Relaxed point defects in MgTeO4 (P2/c)

Each is one defect in a periodic cell, named by the atoms that it adds and removes. Nearby atoms may have rearranged, and its site needn't be the most stable one. Unless it was free, the lattice is the bulk crystal's, which may come from another functional.

Te in place of one Mg atom (Mg15O64Te17, charge +3, atomic moments summing to 0.9 μB), loosely relaxed in r2SCAN:
96
Lattice="9.3779 -5.5994 0.0005 -9.3779 -5.5994 -0.0005 0.5466 -5.5994 -10.0605" pbc="T T T"
O -2.823 -14.586 -9.71
O 1.829 -14.604 -9.734
O -2.855 -9.003 -9.743
O 1.844 -8.95 -9.738
O -3.066 -11.871 -9.6
O 1.641 -11.894 -9.585
O 6.369 -11.872 -9.576
O 1.59 -6.27 -9.584
Te 0.479 -15.987 -8.805
Te -1.887 -13.026 -8.815
Te 2.845 -13.025 -8.793
Mg -4.224 -10.338 -8.816
Mg 0.479 -10.332 -8.805
Mg 5.182 -10.337 -8.792
Te -1.91 -7.535 -8.83
Te 2.867 -7.536 -8.779
O -5.411 -11.873 -8.035
O -0.684 -11.894 -8.025
O 4.024 -11.871 -8.01
O -0.633 -6.271 -8.025
O -0.871 -14.604 -7.874
O -5.596 -8.986 -7.9
O 3.813 -9.003 -7.866
O -0.887 -8.949 -7.872
O 1.699 -13.445 -7.227
O -2.961 -7.788 -7.209
O 1.713 -7.816 -7.23
O 6.429 -7.827 -7.223
O -3.189 -10.502 -7.084
O 1.515 -10.519 -7.075
O 6.234 -10.519 -7.076
O 1.524 -4.963 -7.085
Mg 0.33 -12.047 -6.274
Te -6.638 -9.267 -6.269
Te -2.017 -9.339 -6.271
Te 2.683 -9.349 -6.266
Mg 5.033 -6.46 -6.296
Mg -4.328 -6.429 -6.28
Te 7.353 -9.34 -6.225
Mg 0.328 -6.56 -6.189
O -5.529 -10.517 -5.529
O -0.83 -10.513 -5.51
O 3.871 -10.517 -5.501
O -0.793 -4.917 -5.525
O -5.7 -7.781 -5.371
O -1.039 -7.827 -5.355
O 3.655 -7.809 -5.382
O 8.334 -7.821 -5.356
O -7.785 -8.979 -4.727
O -3.122 -8.976 -4.686
O 1.569 -8.968 -4.697
O 6.247 -8.984 -4.673
O 1.367 -11.883 -4.552
O -3.306 -6.262 -4.564
O 1.393 -6.259 -4.554
O 6.052 -6.278 -4.563
Mg -4.484 -10.351 -3.775
Mg 0.196 -10.33 -3.777
Mg 4.894 -10.346 -3.774
Te -6.822 -7.445 -3.769
Te -2.147 -7.445 -3.779
Te 2.567 -7.448 -3.786
Te 7.221 -7.448 -3.761
Mg 0.214 -4.731 -3.771
O -0.983 -11.859 -2.995
O -5.662 -6.262 -2.986
O -0.957 -6.283 -2.998
O 3.736 -6.278 -2.985
O -5.845 -8.976 -2.864
O 3.542 -8.984 -2.875
O -1.158 -3.368 -2.852
O -1.182 -8.978 -2.823
O -3.269 -7.781 -2.177
O 1.454 -7.821 -2.192
O 6.133 -7.809 -2.166
O 1.448 -2.228 -2.194
O 1.204 -10.516 -2.022
O -3.461 -4.918 -2.047
O 1.241 -4.914 -2.038
O 5.938 -4.917 -2.02
Mg 0.081 -0.961 -1.36
Te -2.329 -9.267 -1.281
Te 2.437 -9.34 -1.324
Mg 4.755 -6.459 -1.252
Mg -4.64 -6.429 -1.269
Mg 0.079 -6.448 -1.275
Te -2.272 -3.75 -1.283
Te 2.428 -3.74 -1.278
O -1.114 -10.562 -0.464
O -5.823 -4.919 -0.473
O -1.104 -4.92 -0.473
O 3.6 -4.902 -0.464
O -6.008 -7.788 -0.34
O -1.289 -7.846 -0.322
O 3.359 -7.826 -0.325
O -1.303 -2.217 -0.319
